Relaxed point defects in Sn2GeO6 (Pbcn)

Each is one defect in a periodic cell, named by the atoms that it adds and removes. Nearby atoms may have rearranged, and its site needn't be the most stable one. Unless it was free, the lattice is the bulk crystal's, which may come from another functional.

One interstitial Ge atom (Ge17O96Sn32, charge +3, atomic moments summing to 0.9 μB), loosely relaxed in r2SCAN:
145
Lattice="0 0 -10.171 9.1773 0 -5.0855 0 -16.8334 0" pbc="T T T"
Sn 8.94 -15.88 -14.003
Ge 9.174 -10.267 -13.997
Sn 9.172 -4.725 -13.995
O 5.63 -11.71 -13.171
O 5.772 -9.055 -13.177
O 5.84 -3.331 -13.166
O 5.735 -0.644 -13.169
O 5.88 -14.622 -13.084
O 5.646 -6.225 -13.015
O 8.131 -10.582 -12.425
O 7.919 -2.148 -12.416
O 7.994 -13.512 -12.327
O 8.02 -7.735 -12.265
O 8.153 -5.078 -12.281
O 8.056 -16.15 -12.216
Ge 2.375 -14.77 -11.485
Ge 6.871 -14.844 -11.536
Sn 4.637 -12.063 -11.451
Sn 6.899 -9.294 -11.452
Ge 4.605 -6.533 -11.454
Sn 6.885 -3.758 -11.479
Sn 9.169 -12.083 -11.447
Sn 4.638 -0.909 -11.426
O 5.944 -13.423 -10.663
O 5.796 -16.123 -10.607
O 1.279 -13.42 -10.617
O 1.173 -7.747 -10.635
O 5.778 -7.741 -10.631
O 1.037 -5.088 -10.613
O 5.638 -5.081 -10.618
O 1.212 -16.113 -10.533
O 1.046 -10.581 -10.467
O 5.663 -10.566 -10.464
O 1.241 -2.266 -10.482
O 5.879 -2.208 -10.482
O 3.382 -14.562 -9.896
O 3.57 -6.266 -9.885
O 8.158 -6.233 -9.873
O 3.591 -11.705 -9.759
O 7.973 -3.359 -9.778
O 7.831 -14.842 -9.743
O 8.17 -11.77 -9.725
O 3.42 -9.065 -9.726
O 8.018 -9.079 -9.719
O 3.305 -3.48 -9.734
O 3.47 -0.9 -9.706
O 7.969 -0.609 -9.608
Ge 6.601 -16.159 -8.961
Sn 2.747 -16.129 -8.872
Sn 2.315 -12.963 -8.921
Sn 6.863 -13.019 -8.898
Ge 4.596 -10.25 -8.913
Sn 2.294 -7.494 -8.909
Sn 6.903 -7.492 -8.904
Sn 4.605 -4.769 -8.902
Ge 2.279 -2.163 -8.916
Ge 6.907 -2.121 -8.889
O 5.793 -0.742 -8.169
O 1.211 -0.646 -8.18
O 1.011 -11.744 -8.068
O 5.588 -11.748 -8.078
O 1.173 -9.077 -8.092
O 5.773 -9.072 -8.092
O 5.86 -3.419 -8.058
O 1.347 -14.77 -8.032
O 5.882 -14.769 -8.007
O 1.218 -3.375 -8.008
O 5.636 -6.26 -7.918
O 1.041 -6.237 -7.936
O 3.537 -10.568 -7.356
O 8.002 -16.137 -7.306
O 8.129 -10.58 -7.342
O 3.333 -2.187 -7.326
O 7.947 -2.25 -7.323
O 3.263 -13.42 -7.162
O 7.889 -13.444 -7.201
O 3.417 -7.742 -7.178
O 8.021 -7.744 -7.177
O 3.565 -5.078 -7.187
O 8.156 -5.083 -7.2
O 3.448 -16.101 -7.035
Ge 6.827 -14.83 -6.351
Sn 4.569 -12.065 -6.368
Sn 9.168 -12.095 -6.363
Sn 2.291 -9.303 -6.36
Sn 6.891 -9.305 -6.36
Ge 0.012 -6.517 -6.36
Ge 4.587 -6.531 -6.355
Sn 0.02 -0.929 -6.368
Sn 4.611 -0.898 -6.387
Sn 2.324 -3.753 -6.32
Sn 6.898 -3.779 -6.325
Ge 2.313 -14.81 -6.247
O 1.136 -16.138 -5.585
O 5.721 -16.131 -5.568
O 5.802 -13.445 -5.554
O 1.188 -13.492 -5.474
O 1.176 -7.737 -5.545
O 5.763 -7.742 -5.544
O 1.046 -5.073 -5.526
O 5.625 -5.086 -5.52
O 1.048 -10.587 -5.384
O 5.633 -10.568 -5.394
O 5.872 -2.164 -5.43
O 1.285 -2.144 -5.38
O 7.899 -14.553 -4.845
O 3.554 -6.224 -4.79
O 8.133 -6.227 -4.805
O 3.306 -14.598 -4.699
O 3.56 -11.691 -4.665
O 8.144 -11.718 -4.659
O 8.041 -0.67 -4.668
O 3.422 -9.054 -4.639
O 8.008 -9.061 -4.632
O 3.369 -3.333 -4.639
O 7.924 -3.343 -4.626
O 3.488 -0.657 -4.624
Sn 0.284 -15.89 -3.792
Sn 4.592 -15.914 -3.818
Sn 2.316 -12.967 -3.808
Sn 6.868 -13.011 -3.842
Ge 0.009 -10.27 -3.81
Ge 4.599 -10.245 -3.825
Sn 2.305 -7.484 -3.817
Sn 6.891 -7.482 -3.822
Sn 0.026 -4.715 -3.813
Sn 4.604 -4.708 -3.817
Ge 2.362 -1.93 -3.805
Ge 6.857 -1.928 -3.824
O 1.035 -11.703 -2.968
O 1.181 -9.062 -3.008
O 1.28 -3.339 -3.009
O 1.179 -0.672 -2.96
O 1.291 -14.526 -2.803
O 1.061 -6.225 -2.836
O 3.568 -10.565 -2.257
O 3.342 -2.169 -2.204
O 3.387 -13.402 -2.123
O 3.43 -7.745 -2.094
O 3.576 -5.091 -2.118
O 3.517 -16.104 -2.03
Sn 2.297 -9.315 -1.281
Ge 0.01 -6.524 -1.277
Sn 2.301 -3.786 -1.315
Sn 0.013 -0.986 -1.275

One interstitial Sn atom (Ge16O96Sn33, charge +4), loosely relaxed in r2SCAN:
145
Lattice="0 0 -10.171 9.1773 0 -5.0855 0 -16.8334 0" pbc="T T T"
Sn 8.933 -15.882 -14.008
Sn 9.171 -4.736 -13.993
O 5.632 -11.696 -13.152
O 5.775 -9.053 -13.172
O 5.836 -3.321 -13.163
O 5.73 -0.646 -13.197
O 5.893 -14.604 -13.105
O 5.648 -6.219 -13.016
O 8.136 -10.586 -12.428
O 7.918 -2.139 -12.419
O 8.009 -13.502 -12.334
O 8.022 -7.736 -12.268
O 8.155 -5.076 -12.282
O 8.067 -16.149 -12.224
Ge 6.886 -14.818 -11.563
Sn 6.902 -9.294 -11.451
Ge 4.61 -6.538 -11.458
Sn 6.881 -3.769 -11.485
Sn 4.622 -0.927 -11.462
Sn 4.636 -12.057 -11.444
O 5.756 -16.113 -10.761
O 5.95 -13.427 -10.652
O 1.29 -13.43 -10.622
O 1.175 -7.746 -10.631
O 5.781 -7.741 -10.63
O 1.035 -5.085 -10.609
O 5.633 -5.078 -10.621
O 1.194 -16.122 -10.533
O 1.06 -10.578 -10.463
O 5.67 -10.571 -10.454
O 1.249 -2.255 -10.49
O 5.885 -2.193 -10.485
O 3.378 -14.596 -9.896
O 3.565 -6.269 -9.895
O 8.156 -6.236 -9.875
O 7.864 -14.783 -9.773
O 3.6 -11.718 -9.751
O 7.985 -3.374 -9.794
O 8.186 -11.753 -9.735
O 3.424 -9.067 -9.724
O 8.024 -9.077 -9.721
O 3.312 -3.477 -9.742
O 3.475 -0.894 -9.708
O 8.014 -0.653 -9.627
Sn 6.5 -16.158 -8.936
Sn 2.701 -16.148 -8.873
Sn 2.319 -12.963 -8.924
Sn 6.88 -12.963 -8.888
Ge 0.003 -10.256 -8.913
Ge 4.599 -10.241 -8.906
Sn 2.295 -7.495 -8.906
Sn 6.905 -7.495 -8.903
Sn 4.6 -4.791 -8.904
Ge 2.283 -2.178 -8.921
Ge 6.916 -2.178 -8.885
O 1.194 -0.654 -8.184
O 1.014 -11.752 -8.075
O 5.592 -11.724 -8.064
O 1.177 -9.077 -8.088
O 5.776 -9.069 -8.086
O 5.889 -3.479 -8.065
O 5.731 -0.895 -8.094
O 1.337 -14.779 -8.035
O 1.214 -3.374 -8.012
O 5.823 -14.601 -7.912
O 5.634 -6.27 -7.915
O 1.044 -6.236 -7.932
O 3.531 -10.57 -7.357
O 8.01 -16.123 -7.277
O 8.135 -10.58 -7.348
O 7.956 -2.261 -7.32
O 3.316 -2.192 -7.322
O 3.253 -13.426 -7.159
O 7.906 -13.429 -7.188
O 3.419 -7.742 -7.179
O 8.024 -7.747 -7.178
O 3.567 -5.079 -7.187
O 8.165 -5.087 -7.197
O 3.444 -16.112 -7.048
Sn 0.011 -12.07 -6.362
Sn 4.565 -12.055 -6.364
Sn 2.297 -9.295 -6.358
Sn 6.894 -9.304 -6.358
Ge 0.011 -6.526 -6.36
Ge 4.59 -6.539 -6.352
Sn 0.014 -0.934 -6.364
Ge 6.821 -14.773 -6.313
Sn 2.318 -3.77 -6.324
Sn 6.905 -3.801 -6.316
Sn 4.58 -0.926 -6.346
Ge 2.315 -14.816 -6.248
O 1.136 -16.149 -5.588
O 5.714 -16.119 -5.579
O 1.193 -13.501 -5.478
O 5.802 -13.415 -5.511
O 1.178 -7.737 -5.541
O 5.765 -7.743 -5.54
O 1.045 -5.076 -5.525
O 5.623 -5.086 -5.514
O 1.063 -10.587 -5.381
O 5.635 -10.568 -5.385
O 5.874 -2.172 -5.424
O 1.283 -2.139 -5.39
O 7.908 -14.535 -4.827
O 3.551 -6.219 -4.793
O 8.13 -6.224 -4.807
O 3.307 -14.604 -4.704
O 3.565 -11.695 -4.659
O 8.157 -11.706 -4.664
O 8.038 -0.663 -4.678
O 3.425 -9.053 -4.638
O 8.012 -9.059 -4.633
O 3.366 -3.32 -4.647
O 7.93 -3.334 -4.623
O 3.472 -0.648 -4.611
Sn 0.273 -15.888 -3.803
Sn 4.598 -15.899 -3.818
Sn 2.32 -12.966 -3.811
Sn 6.879 -12.965 -3.828
Ge 0.019 -10.257 -3.811
Ge 4.6 -10.236 -3.82
Sn 2.309 -7.483 -3.818
Sn 6.891 -7.482 -3.82
Sn 0.029 -4.737 -3.812
Sn 4.599 -4.709 -3.819
Ge 2.343 -1.935 -3.808
Ge 6.859 -1.933 -3.829
O 1.042 -11.707 -2.974
O 1.187 -9.06 -3.004
O 1.274 -3.336 -3.014
O 1.168 -0.665 -2.958
O 1.291 -14.536 -2.811
O 1.07 -6.226 -2.829
O 3.566 -10.567 -2.254
O 3.33 -2.174 -2.214
O 3.488 -16.12 -2.056
O 3.396 -13.416 -2.126
O 3.435 -7.744 -2.098
O 3.576 -5.086 -2.122
Ge 2.375 -14.775 -1.324
Sn 0.01 -12.078 -1.276
Sn 2.305 -9.305 -1.28
Ge 0.011 -6.533 -1.275
Sn 2.296 -3.8 -1.318
Sn 0.011 -0.989 -1.277

One interstitial Sn atom (Ge16O96Sn33, charge +2), loosely relaxed in r2SCAN:
145
Lattice="0 0 -10.171 9.1773 0 -5.0855 0 -16.8334 0" pbc="T T T"
Sn 8.928 -15.881 -14.009
Sn 9.172 -4.739 -13.996
O 5.635 -11.677 -13.152
O 5.773 -9.047 -13.173
O 5.833 -3.345 -13.166
O 5.728 -0.658 -13.197
O 5.885 -14.582 -13.103
O 5.646 -6.229 -13.019
O 8.139 -10.574 -12.425
O 7.913 -2.166 -12.423
O 8.006 -13.477 -12.331
O 8.023 -7.74 -12.266
O 8.151 -5.096 -12.284
O 8.058 -16.135 -12.217
Ge 6.88 -14.812 -11.56
Sn 6.903 -9.295 -11.451
Ge 4.609 -6.536 -11.457
Sn 6.883 -3.771 -11.486
Sn 4.621 -0.928 -11.462
Sn 4.631 -12.055 -11.444
O 5.744 -16.107 -10.755
O 5.943 -13.401 -10.656
O 1.293 -13.407 -10.619
O 1.175 -7.75 -10.632
O 5.78 -7.744 -10.632
O 1.039 -5.105 -10.612
O 5.635 -5.095 -10.623
O 1.215 -16.107 -10.536
O 1.059 -10.566 -10.467
O 5.663 -10.555 -10.459
O 1.241 -2.282 -10.486
O 5.877 -2.224 -10.487
O 3.389 -14.569 -9.892
O 3.568 -6.278 -9.89
O 8.158 -6.247 -9.873
O 7.85 -14.765 -9.774
O 7.982 -3.399 -9.793
O 3.597 -11.698 -9.746
O 8.181 -11.731 -9.734
O 3.424 -9.06 -9.723
O 8.023 -9.07 -9.72
O 3.305 -3.498 -9.736
O 3.472 -0.911 -9.722
O 7.992 -0.668 -9.626
Sn 6.486 -16.155 -8.924
Sn 2.722 -16.147 -8.884
Sn 2.322 -12.968 -8.919
Sn 6.882 -12.967 -8.891
Ge 0.006 -10.258 -8.913
Ge 4.6 -10.241 -8.905
Sn 2.295 -7.496 -8.906
Sn 6.905 -7.496 -8.903
Sn 4.599 -4.789 -8.905
Ge 2.279 -2.176 -8.917
Ge 6.917 -2.176 -8.893
O 1.212 -0.666 -8.184
O 1.021 -11.732 -8.075
O 5.602 -11.701 -8.065
O 1.178 -9.07 -8.088
O 5.776 -9.061 -8.087
O 5.89 -3.495 -8.071
O 5.724 -0.91 -8.09
O 1.352 -14.762 -8.031
O 1.213 -3.396 -8.015
O 5.816 -14.572 -7.914
O 5.633 -6.277 -7.92
O 1.043 -6.246 -7.936
O 7.991 -16.109 -7.273
O 3.539 -10.554 -7.35
O 8.141 -10.566 -7.342
O 7.956 -2.284 -7.325
O 3.321 -2.222 -7.323
O 3.26 -13.399 -7.153
O 7.907 -13.408 -7.189
O 3.42 -7.745 -7.178
O 8.025 -7.75 -7.177
O 3.563 -5.096 -7.187
O 8.16 -5.105 -7.196
O 3.46 -16.105 -7.051
Sn 0.011 -12.068 -6.361
Sn 4.57 -12.052 -6.365
Sn 2.298 -9.296 -6.358
Sn 6.897 -9.305 -6.357
Ge 0.012 -6.525 -6.361
Ge 4.59 -6.537 -6.354
Sn 0.01 -0.936 -6.36
Ge 2.319 -14.81 -6.252
Ge 6.821 -14.77 -6.312
Sn 2.315 -3.771 -6.324
Sn 6.902 -3.799 -6.321
Sn 4.58 -0.929 -6.348
O 1.145 -16.136 -5.594
O 5.717 -16.112 -5.571
O 1.194 -13.477 -5.477
O 5.805 -13.395 -5.511
O 1.178 -7.741 -5.543
O 5.765 -7.746 -5.542
O 1.048 -5.095 -5.525
O 5.626 -5.103 -5.517
O 1.06 -10.573 -5.384
O 5.636 -10.555 -5.387
O 1.286 -2.167 -5.387
O 5.869 -2.196 -5.421
O 7.912 -14.511 -4.828
O 3.554 -6.23 -4.79
O 8.133 -6.237 -4.804
O 3.313 -14.583 -4.706
O 3.564 -11.677 -4.658
O 8.154 -11.686 -4.664
O 8.032 -0.681 -4.67
O 8.014 -9.053 -4.631
O 3.427 -9.047 -4.636
O 7.925 -3.363 -4.625
O 3.367 -3.345 -4.645
O 3.473 -0.659 -4.613
Sn 0.281 -15.884 -3.8
Sn 4.599 -15.898 -3.818
Sn 2.322 -12.964 -3.811
Sn 6.881 -12.962 -3.826
Ge 0.018 -10.258 -3.811
Ge 4.6 -10.239 -3.819
Sn 2.308 -7.485 -3.818
Sn 6.891 -7.484 -3.82
Sn 0.026 -4.739 -3.812
Sn 4.599 -4.714 -3.819
Ge 2.343 -1.941 -3.811
Ge 6.858 -1.939 -3.827
O 1.047 -11.687 -2.973
O 1.186 -9.052 -3.006
O 1.275 -3.363 -3.013
O 1.172 -0.683 -2.967
O 1.289 -14.51 -2.807
O 1.066 -6.237 -2.834
O 3.567 -10.555 -2.25
O 3.332 -2.198 -2.218
O 3.484 -16.111 -2.063
O 3.395 -13.397 -2.124
O 3.435 -7.747 -2.096
O 3.572 -5.103 -2.12
Ge 2.378 -14.773 -1.321
Sn 0.012 -12.079 -1.276
Sn 2.303 -9.306 -1.28
Ge 0.012 -6.533 -1.275
Sn 2.296 -3.799 -1.315
Sn 0.009 -0.989 -1.279

One interstitial Sn atom (Ge16O96Sn33, charge +3, atomic moments summing to 0.9 μB), loosely relaxed in r2SCAN:
145
Lattice="0 0 -10.171 9.1773 0 -5.0855 0 -16.8334 0" pbc="T T T"
Sn 8.93 -15.882 -14.008
Sn 9.172 -4.736 -13.995
O 5.635 -11.687 -13.152
O 5.774 -9.05 -13.172
O 5.834 -3.333 -13.165
O 5.729 -0.653 -13.197
O 5.889 -14.593 -13.104
O 5.647 -6.224 -13.018
O 8.139 -10.58 -12.426
O 7.916 -2.153 -12.421
O 8.006 -13.489 -12.332
O 8.022 -7.738 -12.267
O 8.153 -5.086 -12.283
O 8.062 -16.142 -12.22
Ge 6.884 -14.815 -11.561
Sn 6.902 -9.295 -11.451
Ge 4.61 -6.536 -11.457
Sn 6.882 -3.768 -11.486
Sn 4.621 -0.928 -11.463
Sn 4.635 -12.058 -11.443
O 5.75 -16.11 -10.759
O 5.946 -13.414 -10.653
O 1.293 -13.418 -10.62
O 1.176 -7.748 -10.632
O 5.781 -7.742 -10.631
O 1.038 -5.096 -10.611
O 5.635 -5.087 -10.622
O 1.203 -16.115 -10.535
O 1.061 -10.573 -10.465
O 5.667 -10.563 -10.457
O 1.244 -2.27 -10.487
O 5.88 -2.209 -10.486
O 3.383 -14.584 -9.895
O 3.567 -6.273 -9.892
O 8.158 -6.242 -9.874
O 7.857 -14.774 -9.775
O 7.983 -3.386 -9.793
O 3.6 -11.711 -9.747
O 8.183 -11.742 -9.735
O 3.424 -9.065 -9.723
O 8.024 -9.074 -9.72
O 3.307 -3.487 -9.739
O 3.472 -0.901 -9.717
O 8.001 -0.661 -9.627
Sn 6.491 -16.155 -8.93
Sn 2.709 -16.147 -8.877
Sn 2.32 -12.969 -8.919
Sn 6.881 -12.967 -8.889
Ge 0.005 -10.258 -8.912
Ge 4.601 -10.243 -8.905
Sn 2.296 -7.496 -8.907
Sn 6.904 -7.496 -8.902
Sn 4.599 -4.788 -8.905
Ge 2.281 -2.175 -8.919
Ge 6.917 -2.173 -8.889
O 1.201 -0.66 -8.183
O 1.019 -11.742 -8.075
O 5.6 -11.711 -8.063
O 1.178 -9.074 -8.088
O 5.776 -9.065 -8.086
O 5.891 -3.486 -8.069
O 5.726 -0.901 -8.092
O 1.342 -14.771 -8.033
O 1.215 -3.386 -8.014
O 5.819 -14.584 -7.913
O 5.633 -6.273 -7.918
O 1.043 -6.242 -7.935
O 3.536 -10.562 -7.352
O 7.999 -16.115 -7.274
O 8.14 -10.572 -7.344
O 7.956 -2.271 -7.322
O 3.319 -2.207 -7.323
O 3.257 -13.412 -7.155
O 7.907 -13.419 -7.189
O 3.419 -7.743 -7.178
O 8.025 -7.748 -7.177
O 3.565 -5.087 -7.187
O 8.162 -5.095 -7.197
O 3.453 -16.109 -7.049
Sn 0.012 -12.072 -6.362
Sn 4.568 -12.056 -6.365
Sn 2.298 -9.297 -6.358
Sn 6.895 -9.305 -6.358
Ge 0.012 -6.525 -6.361
Ge 4.59 -6.537 -6.353
Sn 0.011 -0.934 -6.362
Ge 2.316 -14.814 -6.251
Ge 6.823 -14.773 -6.313
Sn 2.317 -3.769 -6.324
Sn 6.903 -3.798 -6.319
Sn 4.58 -0.926 -6.346
O 1.14 -16.142 -5.589
O 5.716 -16.114 -5.575
O 1.195 -13.489 -5.477
O 5.805 -13.405 -5.512
O 1.178 -7.739 -5.542
O 5.765 -7.744 -5.541
O 1.046 -5.086 -5.525
O 5.625 -5.094 -5.517
O 1.061 -10.58 -5.383
O 5.635 -10.562 -5.386
O 1.284 -2.152 -5.388
O 5.871 -2.185 -5.422
O 7.911 -14.523 -4.828
O 3.553 -6.225 -4.792
O 8.132 -6.231 -4.805
O 3.31 -14.594 -4.706
O 3.566 -11.687 -4.657
O 8.157 -11.696 -4.664
O 8.035 -0.672 -4.674
O 3.426 -9.051 -4.637
O 8.014 -9.056 -4.632
O 3.366 -3.332 -4.645
O 7.926 -3.35 -4.623
O 3.472 -0.653 -4.612
Sn 0.273 -15.883 -3.8
Sn 4.599 -15.899 -3.819
Sn 2.32 -12.967 -3.81
Sn 6.881 -12.966 -3.828
Ge 0.019 -10.259 -3.811
Ge 4.6 -10.239 -3.819
Sn 2.309 -7.484 -3.818
Sn 6.891 -7.483 -3.82
Sn 0.027 -4.736 -3.813
Sn 4.599 -4.71 -3.819
Ge 2.341 -1.936 -3.81
Ge 6.859 -1.935 -3.828
O 1.045 -11.697 -2.973
O 1.187 -9.057 -3.006
O 1.274 -3.35 -3.014
O 1.166 -0.673 -2.964
O 1.29 -14.524 -2.809
O 1.068 -6.231 -2.832
O 3.567 -10.562 -2.251
O 3.329 -2.186 -2.216
O 3.486 -16.116 -2.061
O 3.396 -13.406 -2.125
O 3.436 -7.745 -2.097
O 3.575 -5.094 -2.121
Ge 2.377 -14.775 -1.322
Sn 0.011 -12.081 -1.276
Sn 2.305 -9.306 -1.28
Ge 0.012 -6.532 -1.276
Sn 2.296 -3.798 -1.318
Sn 0.01 -0.989 -1.277

O in place of one Ge atom (Ge15O97Sn32, charge -2), loosely relaxed in r2SCAN:
144
Lattice="0 0 -10.171 9.1773 0 -5.0855 0 -16.8334 0" pbc="T T T"
Sn 9.173 -15.914 -14.006
Sn 6.83 -7.445 -13.946
O 8.647 -9.779 -13.685
O 5.56 -11.814 -13.202
O 5.724 -9.054 -13.16
O 5.708 -0.679 -13.188
O 5.844 -3.341 -13.145
O 5.845 -14.656 -13.039
O 5.602 -6.195 -12.972
O 7.882 -10.647 -12.544
O 7.91 -2.18 -12.402
O 8.049 -16.167 -12.268
O 7.912 -13.491 -12.312
O 8.143 -5.056 -12.253
O 7.971 -7.694 -12.22
Ge 6.883 -14.909 -11.47
Sn 4.582 -12.148 -11.461
Sn 4.591 -0.9 -11.45
Sn 9.176 -0.906 -11.452
Sn 2.267 -9.377 -11.417
Sn 6.845 -9.29 -11.418
Ge 4.56 -6.508 -11.407
Sn 2.284 -3.72 -11.428
Sn 6.879 -3.727 -11.431
O 1.128 -16.204 -10.645
O 5.71 -16.158 -10.646
O 1.212 -13.584 -10.616
O 5.858 -13.488 -10.632
O 1.288 -10.829 -10.618
O 1.164 -7.755 -10.605
O 5.757 -7.702 -10.598
O 1.028 -5.063 -10.599
O 5.602 -5.044 -10.598
O 5.621 -10.592 -10.485
O 1.256 -2.184 -10.476
O 5.848 -2.176 -10.479
O 3.318 -14.662 -9.885
O 7.916 -14.664 -9.893
O 8.111 -11.727 -9.854
O 3.546 -6.216 -9.833
O 8.145 -6.223 -9.846
O 3.666 -11.84 -9.688
O 3.477 -9.084 -9.731
O 8.004 -9.059 -9.717
O 7.908 -3.351 -9.714
O 3.322 -3.344 -9.716
O 3.47 -0.679 -9.713
O 8.057 -0.683 -9.714
Sn 4.578 -15.896 -8.909
Sn 9.172 -15.91 -8.915
Sn 2.252 -13.07 -8.936
Sn 6.921 -13.085 -8.93
Ge 4.591 -10.336 -8.905
Sn 2.333 -7.516 -8.859
Sn 6.9 -7.495 -8.862
Sn 0.004 -4.693 -8.88
Sn 4.589 -4.68 -8.878
Sn 9.173 -4.693 -8.878
Ge 2.294 -1.895 -8.899
Ge 6.881 -1.898 -8.9
O 5.777 -9.085 -8.095
O 1.257 -3.333 -8.066
O 5.847 -3.334 -8.057
O 1.112 -0.683 -8.101
O 5.705 -0.677 -8.106
O 1.274 -14.699 -7.962
O 5.871 -14.663 -7.979
O 1.124 -11.797 -8.02
O 5.697 -11.746 -8.04
O 1.353 -8.946 -7.971
O 1.069 -6.175 -7.9
O 5.668 -6.192 -7.91
O 8.168 -10.575 -7.374
O 3.618 -10.604 -7.32
O 3.322 -2.176 -7.32
O 7.915 -2.187 -7.319
O 3.464 -16.18 -7.177
O 8.052 -16.182 -7.188
O 3.352 -13.541 -7.233
O 7.947 -13.52 -7.235
O 8.146 -5.075 -7.161
O 8.003 -7.767 -7.107
O 3.522 -7.691 -7.122
O 3.603 -5.021 -7.139
Sn 0.03 -12.116 -6.464
Ge 2.286 -14.918 -6.386
Ge 6.885 -14.918 -6.392
Sn 4.58 -12.185 -6.38
Sn 6.861 -9.426 -6.376
Sn 2.355 -9.326 -6.352
Sn 2.286 -3.721 -6.355
Sn 4.591 -0.914 -6.367
Sn 9.175 -0.916 -6.367
Ge 0.03 -6.517 -6.343
Ge 4.635 -6.501 -6.322
Sn 6.884 -3.73 -6.349
O 1.122 -16.174 -5.558
O 5.713 -16.188 -5.572
O 1.242 -13.511 -5.55
O 5.782 -13.57 -5.547
O 1.197 -7.697 -5.505
O 5.805 -7.75 -5.53
O 5.658 -5.078 -5.473
O 1.032 -5.043 -5.503
O 5.56 -10.587 -5.398
O 0.991 -10.544 -5.447
O 1.259 -2.175 -5.393
O 5.846 -2.193 -5.392
O 7.913 -11.82 -4.89
O 3.31 -14.673 -4.793
O 7.878 -14.715 -4.798
O 3.512 -11.764 -4.689
O 8.157 -6.25 -4.743
O 3.58 -6.232 -4.739
O 3.424 -9.077 -4.609
O 7.913 -3.358 -4.631
O 3.321 -3.339 -4.638
O 3.473 -0.683 -4.626
O 8.06 -0.698 -4.628
O 7.885 -9.127 -4.507
Sn 6.89 -13.097 -3.866
Ge 0.011 -10.331 -3.859
Sn 4.596 -15.906 -3.839
Sn 2.276 -13.114 -3.842
Ge 4.577 -10.334 -3.813
Sn 2.299 -7.509 -3.784
Sn 4.568 -4.672 -3.792
Ge 2.293 -1.895 -3.815
Ge 6.883 -1.905 -3.814
O 0.952 -11.825 -3.086
O 1.179 -9.096 -3.026
O 1.259 -3.346 -2.977
O 1.114 -0.685 -3.017
O 1.281 -14.692 -2.875
O 1.026 -6.238 -2.823
O 3.574 -10.59 -2.261
O 3.324 -2.178 -2.231
O 3.471 -16.163 -2.097
O 3.296 -13.481 -2.109
O 3.536 -5.057 -2.08
O 3.399 -7.73 -2.045
Ge 2.282 -14.933 -1.278
Sn 0.021 -12.114 -1.242
Ge 0.014 -6.535 -1.239
